Relaxed structures from a DFT study of the (-111) twin boundary in β-Ga2O3

They can include metastable forms and reference structures, such as a clean host or a free molecule. Learned potentials proposed many of the starting structures, and made any amorphous part.

One form of the boundary (44 Ga and 66 O atoms), relaxed in r2SCAN:
110
Lattice="6.5563 0 0 -2.0003 5.9888 0 1.4108 -0.3033 30.7613" pbc="T T T"
O 3.156 2.048 0.295
Ga 3.335 4.042 0.432
Ga -0.003 4.833 0.553
O 3.23 5.955 0.681
O 5.11 3.912 1.211
O 0.845 1.812 1.478
O 0.747 5.71 1.982
Ga 6.003 0.825 2.109
Ga 2.604 1.641 2.248
O 2.781 3.651 2.4
O 4.572 1.747 2.881
Ga 4.727 3.784 3.118
Ga 1.385 4.551 3.268
O 4.614 5.678 3.41
O -0.064 3.65 3.928
O 2.304 1.396 4.157
Ga 4.162 1.31 4.727
O 2.075 5.381 4.774
Ga 0.831 0.556 4.892
O 4.112 3.302 5.004
O 5.883 1.46 5.503
Ga -0.425 3.367 5.817
Ga 2.784 4.154 5.983
O -0.642 5.401 6.221
O 1.435 2.967 6.491
O 5.222 3.362 7.47
O 3.14 5.099 7.521
Ga 5.007 5.235 7.882
Ga 1.764 1.994 8.101
O 3.443 1.095 8.203
O 0.165 1.095 8.514
Ga 5.042 1.994 8.615
Ga 1.73 5.235 8.836
O 1.944 3.362 9.247
O -0.139 5.099 9.196
O 4.712 2.967 10.225
O 2.636 5.4 10.498
Ga -0.496 4.154 10.733
Ga 2.854 3.366 10.9
O 2.604 1.459 11.214
O 0.835 3.302 11.71
Ga 4.11 0.556 11.827
O -1.205 5.378 11.945
Ga 0.883 1.307 11.989
O 5.583 1.399 12.559
O 3.214 3.647 12.792
O 1.333 5.68 13.309
Ga 4.664 4.547 13.452
Ga 1.442 3.785 13.589
O 1.296 1.749 13.833
O -0.496 3.644 14.317
Ga 5.892 1.641 14.474
Ga 2.723 0.83 14.611
O 4.021 5.714 14.726
O 4.139 1.779 15.262
O 1.828 3.906 15.499
O 1.945 -0.028 16.035
Ga 3.244 4.856 16.15
Ga 0.075 4.044 16.288
O 6.463 2.041 16.444
O 4.671 3.937 16.929
Ga 4.524 1.901 17.172
Ga 1.303 1.138 17.309
O 4.634 0.005 17.453
O 2.753 2.039 17.969
O 0.384 4.286 18.202
O 7.171 0.308 18.817
Ga 5.084 4.378 18.773
Ga 1.857 5.129 18.934
O 5.132 2.383 19.052
O 3.362 4.227 19.548
Ga 3.113 2.32 19.862
Ga 6.462 1.532 20.028
O 3.331 0.286 20.264
O 1.255 2.719 20.536
O 4.023 2.324 21.515
O 6.106 0.587 21.565
Ga 4.237 0.45 21.925
Ga 0.924 3.691 22.146
O 5.801 4.59 22.247
O 2.523 4.591 22.558
Ga 4.203 3.691 22.661
Ga 0.959 0.45 22.879
O 2.827 0.587 23.24
O 0.745 2.324 23.292
O 4.532 2.718 24.271
O 6.609 0.285 24.54
Ga 3.183 1.531 24.778
Ga 6.392 2.318 24.944
O 0.084 4.225 25.259
O 1.855 2.383 25.757
Ga 5.136 5.13 25.869
O 3.892 0.305 25.987
Ga 1.805 4.375 26.035
O 3.663 4.289 26.604
O 6.03 2.035 26.834
O 1.352 0.007 27.352
Ga 4.582 1.134 27.494
Ga 1.24 1.901 27.643
O 1.395 3.939 27.881
O 3.186 2.035 28.362
Ga 3.363 4.045 28.513
Ga -0.036 4.861 28.652
O 5.22 -0.024 28.779
O 5.122 3.873 29.283
O 0.857 1.774 29.551
O 2.737 -0.269 30.081
Ga 5.97 0.852 30.208
Ga 2.632 1.643 30.329
O 2.811 3.637 30.466

One form of the boundary (52 Ga and 78 O atoms), relaxed in r2SCAN:
130
Lattice="6.5563 0 0 -2.0003 5.9888 0 1.4095 -0.3011 35.1563" pbc="T T T"
O 0.134 1.95 0.147
O 0.033 5.872 0.643
Ga 5.265 0.993 0.792
Ga 1.91 1.798 0.921
O 2.105 3.796 1.046
O 3.861 1.893 1.629
Ga 4.06 3.892 1.753
Ga 0.699 4.694 1.887
O 3.931 5.806 2.037
O -0.726 3.742 2.538
O 1.543 1.645 2.821
O 1.442 5.573 3.321
Ga 0.11 0.699 3.475
Ga 3.321 1.498 3.59
O 3.526 3.495 3.711
O 5.256 1.591 4.321
Ga 5.453 3.587 4.443
Ga 2.128 4.393 4.547
O -1.221 5.517 4.726
O 0.7 3.409 5.164
O 2.921 1.386 5.489
O 2.893 5.245 5.978
Ga 1.492 0.45 6.16
Ga 4.64 1.161 6.312
O 4.926 3.152 6.455
O 0.071 1.374 7.042
Ga 0.412 3.374 7.045
Ga 3.537 4.09 7.274
O 0.192 5.223 7.288
O 2.136 3.101 7.906
O 4.281 0.679 8.173
O 4.362 4.873 8.721
Ga 6.09 0.743 8.839
Ga 0.787 5.826 9.022
O 1.33 0.974 9.464
O 0.329 3.968 9.452
Ga 1.787 2.831 9.894
Ga 5.09 3.738 10.077
O 5.362 1.879 10.195
O 3.281 3.673 10.743
O 3.136 0.106 11.01
Ga 4.537 1.095 11.642
O 1.192 2.228 11.628
Ga 1.412 0.379 11.871
O -0.929 4.369 11.874
O 5.926 0.157 12.461
Ga 3.639 4.155 12.604
Ga 0.492 3.444 12.756
O 3.893 2.25 12.938
O 1.921 4.38 13.428
O 1.7 0.414 13.752
O -0.221 2.522 14.19
Ga 3.128 1.398 14.369
Ga 6.453 0.592 14.473
O 4.255 4.585 14.594
O 4.526 0.5 15.205
Ga 2.322 4.492 15.327
Ga 5.664 3.692 15.44
O 2.442 2.579 15.594
O 0.542 4.637 16.095
O 6.832 0.746 16.378
O 4.931 2.812 16.88
Ga 1.698 1.701 17.029
Ga 5.062 0.897 17.164
O 2.861 4.886 17.289
O 3.104 0.801 17.867
Ga 0.903 4.79 17.993
Ga 4.267 3.987 18.128
O 1.035 2.875 18.277
O -0.866 4.941 18.779
O 5.424 1.05 19.061
O 3.524 3.108 19.562
Ga 0.301 1.995 19.716
Ga 3.643 1.195 19.83
O 1.44 5.188 19.951
O 1.71 1.103 20.562
Ga -0.487 5.096 20.683
Ga 2.837 4.29 20.787
O 6.187 3.166 20.967
O 4.265 5.274 21.404
O 4.045 1.307 21.728
O 2.073 3.437 22.218
Ga 5.474 2.243 22.4
Ga 2.327 1.532 22.552
O 0.039 5.53 22.695
O 6.895 1.319 23.282
Ga 4.553 5.309 23.285
O 4.773 3.46 23.529
Ga 1.428 4.593 23.514
O 2.829 5.582 24.146
O 2.685 2.014 24.413
O 0.604 3.809 24.961
Ga 0.875 1.95 25.079
Ga 4.178 2.856 25.263
O 5.636 1.72 25.705
O 4.636 4.714 25.692
Ga 5.178 -0.138 26.134
Ga -0.125 4.944 26.317
O 1.604 0.814 26.435
O 1.684 5.009 26.984
O 3.83 2.587 27.25
O 5.773 0.465 27.868
Ga 2.428 1.598 27.882
Ga 5.554 2.314 28.111
O 5.895 4.313 28.114
O 1.039 2.535 28.701
Ga 1.326 4.527 28.844
Ga 4.474 5.237 28.996
O 3.072 0.443 29.178
O 3.044 4.302 29.668
O 5.266 2.279 29.993
O 7.186 0.171 30.43
Ga 3.838 1.295 30.609
Ga 0.513 2.101 30.714
O 0.71 4.097 30.835
O 2.44 2.193 31.445
Ga 2.644 4.19 31.566
Ga 5.856 4.988 31.681
O 4.524 0.114 31.835
O 4.423 4.042 32.336
O 6.691 1.946 32.618
O 2.035 -0.119 33.119
Ga 5.267 0.994 33.27
Ga 1.905 1.796 33.403
O 2.105 3.794 33.527
O 3.861 1.892 34.111
Ga 4.055 3.89 34.235
Ga 0.701 4.695 34.364
O 5.933 -0.184 34.513
O 5.832 3.738 35.009

One form of the boundary (100 Ga and 150 O atoms), relaxed in r2SCAN:
250
Lattice="8.5567 -5.9888 0 4.556 5.9888 0 -2.1898 1.5274 34.6617" pbc="T T T"
O 9.709 2.04 0.292
O 3.158 2.051 0.294
Ga 5.354 -1.946 0.427
Ga 3.358 4.043 0.419
Ga 8.547 -1.155 0.544
Ga 1.994 -1.134 0.529
O 5.222 -0.03 0.694
O 11.796 -0.035 0.721
O 7.129 -2.115 1.192
O 5.133 3.899 1.199
O 9.406 -4.205 1.486
O 7.376 1.805 1.47
O 2.727 -0.264 1.978
O 9.294 -0.257 1.961
Ga 5.955 0.851 2.129
Ga 7.99 -5.151 2.166
Ga 9.153 1.656 2.225
Ga 2.618 1.65 2.266
O 4.792 -2.343 2.364
O 2.827 3.65 2.395
O 6.564 -4.243 2.954
O 4.553 1.747 2.98
Ga 6.772 -2.258 3.099
Ga 4.787 3.732 3.104
Ga 3.401 -1.445 3.215
Ga 9.998 -1.404 3.201
O 6.62 -0.356 3.339
O 4.651 5.648 3.427
O 8.604 -2.424 3.816
O 6.55 3.584 3.898
O 8.752 1.481 4.114
O 2.235 1.483 4.181
O 10.696 -0.472 4.639
O 4.078 -0.546 4.677
Ga 7.384 0.474 4.783
Ga 0.885 0.474 4.881
Ga 10.501 1.426 4.89
O 6.16 -2.636 4.971
Ga 3.971 1.369 4.978
O 4.244 3.37 5.065
O 8.052 -4.485 5.648
O 5.947 1.36 5.61
Ga 8.474 -2.614 5.712
Ga 6.189 3.327 5.809
Ga 4.793 -1.746 5.857
O 8.062 -0.766 5.948
Ga 2.979 4.476 5.881
O 1.504 -0.737 6.159
O 10.231 -2.63 6.52
O 7.997 3.155 6.475
O 10.086 1.368 6.814
O 3.555 1.26 6.9
O 3.555 5.453 7.309
O 5.422 -0.905 7.355
Ga 7.227 -4.625 7.557
O 7.745 -2.773 7.646
Ga 7.252 -1.042 7.591
Ga 5.347 0.991 7.578
Ga 8.584 1.945 7.738
O 5.581 2.919 7.692
Ga 5.336 5.404 7.827
Ga 2.368 2.289 7.869
O 7.344 0.67 8.215
O 0.901 1.279 8.375
O 7.048 -4.9 9.445
O 4.913 1.031 9.449
O 9.159 2.521 9.42
Ga 4.933 2.907 9.481
O 3.024 3.097 9.473
O 5.269 4.749 9.475
Ga 8.647 -4.238 10.068
O 9.672 -0.842 10.336
Ga 9.98 1.043 10.371
O 3.234 -1.176 10.549
Ga 7.921 2.962 10.821
Ga 4.616 -0.041 10.897
Ga 2.602 4.193 10.964
Ga 1.394 -0.855 11.149
O 1.382 1.029 11.11
O 7.954 -2.863 11.166
O 8.115 1.035 11.186
O 5.99 2.99 11.176
Ga 7.973 -0.926 11.261
O 6.119 -0.793 11.741
O 4.057 4.997 11.807
O 3.972 1.156 12.207
O 10.485 1.24 12.18
O 1.955 3.306 12.496
O 8.445 3.171 12.627
Ga 7.34 -3.729 12.722
Ga 2.117 1.412 12.844
Ga 5.374 2.205 12.771
Ga 8.715 1.322 13.044
O 8.455 -0.685 13.124
O 1.869 -0.635 13.061
O 0.104 1.295 13.61
Ga 6.439 -0.712 13.731
O 6.686 1.252 13.678
Ga 4.451 5.274 13.696
Ga 3.3 -1.574 13.827
Ga 9.911 -1.611 13.864
O 6.596 -2.612 13.981
O 4.645 3.357 13.994
O 4.699 -0.61 14.508
O 2.719 5.389 14.521
O 2.449 1.577 14.743
O 9.039 1.484 14.893
O 9.106 -2.425 15.297
O 7.125 3.565 15.299
Ga 3.898 2.473 15.43
Ga 5.912 -3.498 15.454
Ga 0.68 1.653 15.56
Ga 7.227 1.657 15.611
O 0.486 -0.327 15.689
O 7.026 -0.345 15.718
O 7.289 -4.422 16.289
O 5.282 1.563 16.286
Ga 5.097 -0.439 16.41
Ga 3.092 5.555 16.418
Ga 1.889 -1.232 16.521
Ga 8.448 -1.234 16.539
O 5.219 -2.347 16.703
O 3.221 3.639 16.683
O 3.319 -0.272 17.159
O 9.874 -0.29 17.197
O 1.049 1.818 17.465
O 7.604 1.8 17.503
O 7.702 -2.112 17.978
O 5.704 3.874 17.958
Ga 2.475 2.761 18.122
Ga 9.034 2.76 18.14
Ga 7.831 -4.027 18.243
Ga 5.826 1.966 18.252
O 5.641 -0.035 18.376
O 3.633 5.949 18.373
O 3.896 1.873 18.944
O 10.437 1.854 18.973
Ga 3.695 -0.13 19.051
Ga 10.243 -0.126 19.102
Ga 7.025 -0.946 19.232
Ga 5.011 5.025 19.208
O 3.798 -2.038 19.362
O 1.816 3.953 19.365
O 1.884 0.044 19.769
O 8.474 -0.05 19.919
O 8.204 -3.861 20.141
O 6.224 2.137 20.154
O 6.278 -1.83 20.667
O 4.326 4.139 20.68
Ga 1.012 3.139 20.798
Ga 7.623 3.101 20.835
Ga 4.484 2.239 20.931
Ga 6.472 -3.746 20.966
O 4.237 0.276 20.984
O 10.819 0.233 21.052
O 2.468 2.213 21.538
Ga 2.207 0.205 21.618
O 9.053 2.162 21.601
Ga 8.806 0.116 21.818
Ga 5.549 -0.677 21.891
Ga 3.582 5.256 21.94
O 2.478 -1.644 22.034
O 8.968 -1.779 22.166
O 0.438 0.288 22.481
O 6.951 0.371 22.454
O 6.866 -3.47 22.855
O 4.804 2.32 22.921
Ga 2.95 2.453 23.401
O 4.933 -1.462 23.485
O 2.808 0.493 23.476
Ga 9.529 2.382 23.513
O 2.969 4.39 23.496
O 9.541 0.499 23.552
Ga 8.321 -2.666 23.698
Ga 3.002 -1.435 23.841
Ga 6.307 1.568 23.764
O 7.689 2.703 24.112
Ga 0.943 0.485 24.291
O 1.251 2.369 24.325
Ga 2.276 5.765 24.594
O 5.654 -3.222 25.186
O 7.899 -1.57 25.188
Ga 5.99 -1.379 25.18
O 1.764 -0.993 25.242
O 6.01 0.496 25.212
O 3.875 6.427 25.217
O 10.022 0.248 26.286
O 3.578 0.857 26.447
Ga 5.587 -3.877 26.834
Ga 8.554 -0.761 26.793
Ga 2.338 -0.418 26.924
O 5.342 -1.392 26.97
O 3.178 4.3 27.015
Ga 5.576 0.537 27.084
Ga 3.671 2.569 27.071
Ga 3.696 6.153 27.105
O 5.501 2.433 27.307
O 7.368 -3.925 27.353
O 0.837 0.159 27.848
O 7.368 0.268 27.762
O 0.692 4.157 28.142
O 2.926 -1.627 28.187
O 9.419 2.264 28.503
O 2.861 2.293 28.714
Ga 7.943 -2.949 28.781
Ga 6.13 3.273 28.805
Ga 4.734 -1.8 28.852
Ga 2.449 4.142 28.95
O 2.871 6.012 29.014
O 4.976 0.167 29.051
O 6.679 -1.843 29.596
Ga 6.952 0.158 29.684
O 4.763 4.163 29.691
Ga 0.422 0.101 29.772
Ga 10.037 1.053 29.781
Ga 3.539 1.054 29.878
O 0.227 1.999 30.022
O 6.845 2.073 29.984
O 2.171 0.046 30.548
O 8.688 0.045 30.481
O 4.373 -2.056 30.764
O 2.319 3.951 30.846
O 6.272 -4.12 31.235
O 4.303 1.883 31.322
Ga 7.522 2.972 31.447
Ga 0.925 2.932 31.46
Ga 6.136 -2.205 31.558
Ga 4.151 3.786 31.563
O 6.37 -0.22 31.682
O 4.359 5.771 31.708
O 8.096 -2.123 32.267
O 6.13 3.87 32.298
Ga 1.77 -0.129 32.436
Ga 8.305 -0.122 32.396
Ga 4.967 0.677 32.533
Ga 2.933 6.679 32.496
O 1.629 1.785 32.701
O 8.196 1.792 32.684
O 3.547 -0.277 33.192
O 1.517 5.733 33.175
O 5.79 -2.372 33.463
O 3.794 3.642 33.469
O -0.874 1.562 33.941
O 5.7 1.558 33.967
Ga 2.376 2.683 34.118
Ga 8.929 2.661 34.133
Ga 7.565 -2.516 34.243
Ga 5.569 3.473 34.234
O 1.214 -0.513 34.37
O 7.765 -0.524 34.368

One form of the boundary (48 Ga and 72 O atoms), relaxed in r2SCAN:
120
Lattice="6.5563 0 0 -2.0003 5.9888 0 2.4248 -0.2114 33.4883" pbc="T T T"
O 2.155 5.041 0.292
Ga 4.354 1.047 0.411
Ga 0.985 1.854 0.516
O 4.24 2.958 0.726
O 6.127 0.897 1.184
O -0.161 4.783 1.487
O 1.729 2.741 1.945
Ga 4.984 3.833 2.169
Ga 1.606 4.642 2.263
O 3.815 0.647 2.378
O 3.558 4.734 2.968
Ga 5.767 0.738 3.083
Ga 2.428 1.585 3.177
O 5.645 2.646 3.411
O 1.025 0.581 3.797
O 1.221 4.45 4.171
O 3.108 2.475 4.636
Ga -0.127 3.433 4.886
Ga 2.977 4.383 4.949
O 5.224 0.359 5.007
O 5.022 4.463 5.638
Ga 0.774 0.366 5.665
Ga 3.871 1.341 5.85
O 0.493 2.176 6.098
O 2.528 0.244 6.488
O 2.627 4.321 6.853
O 4.473 2.273 7.268
Ga 4.407 4.162 7.587
Ga 1.173 5.03 7.745
Ga 6.253 2.027 7.806
O 6.543 0.117 7.884
O -0.187 3.899 8.165
O 3.941 4.088 9.536
O 1.806 5.462 9.496
O 5.734 1.783 9.597
Ga 5.698 -0.043 9.687
O 1.786 2.182 10.62
Ga 5.091 3.142 10.566
Ga 1.56 3.954 10.566
O -0.176 4.249 11.282
O 6.12 0.19 11.605
Ga 1.072 1.27 11.997
O 4.261 2.351 12.04
O 2.2 4.529 12.385
Ga 4.454 0.509 12.494
O 2.457 0.395 12.993
Ga 0.209 4.376 13.148
Ga 3.59 3.573 13.235
O 0.374 2.428 13.344
O 5.009 4.508 13.932
O 4.769 0.63 14.326
O 2.837 2.723 14.689
Ga 6.235 1.626 14.838
Ga 2.946 0.808 14.994
O 0.781 4.778 15.096
O 1.043 0.692 15.699
Ga 5.39 4.676 15.818
Ga 2.192 3.898 15.956
O 5.539 2.768 16.104
O 3.634 4.822 16.604
O 3.347 0.955 16.884
O 1.442 3.009 17.385
Ga 4.789 1.88 17.533
Ga 1.59 1.101 17.67
O 5.938 5.086 17.79
O 6.2 1 18.392
Ga 4.035 4.969 18.494
Ga 0.745 4.152 18.65
O 4.144 3.055 18.799
O 2.211 5.147 19.162
O 1.972 1.27 19.556
O 6.607 3.35 20.144
Ga 6.772 1.401 20.34
Ga 3.391 2.204 20.253
O 4.524 5.382 20.496
Ga 2.527 5.268 20.994
O 4.781 1.249 21.104
O 2.72 3.427 21.449
Ga 5.908 4.507 21.491
O 0.861 5.587 21.883
O 7.156 1.528 22.206
Ga 5.421 1.824 22.922
Ga 1.889 2.636 22.922
O 5.194 3.595 22.869
Ga 1.282 5.821 23.801
O 1.246 3.995 23.892
O 5.175 0.316 23.993
O 3.04 1.69 23.953
O 7.167 1.878 25.323
O 0.438 5.661 25.604
Ga 5.808 0.747 25.743
Ga 0.728 3.75 25.682
Ga 2.574 1.616 25.901
O 2.507 3.505 26.22
O 4.354 1.456 26.636
O 4.453 5.533 27
O 6.487 3.601 27.39
Ga 3.11 4.437 27.638
Ga 6.207 5.411 27.824
O 1.959 1.314 27.85
Ga 4.003 1.394 28.539
O 1.757 5.418 28.481
Ga 7.107 2.344 28.602
O 3.873 3.302 28.852
O 5.76 1.327 29.317
O 5.956 5.196 29.692
O 1.336 3.132 30.077
Ga 4.553 4.192 30.312
Ga 1.214 5.039 30.405
O 3.423 1.043 30.52
O 3.166 5.131 31.11
Ga 5.375 1.135 31.226
Ga 1.997 1.944 31.319
O 5.252 3.036 31.543
O 7.142 0.994 32.001
O 0.854 4.88 32.305
O 2.741 2.82 32.762
Ga 5.996 3.924 32.973
Ga 2.627 4.73 33.077
O 4.826 0.736 33.196
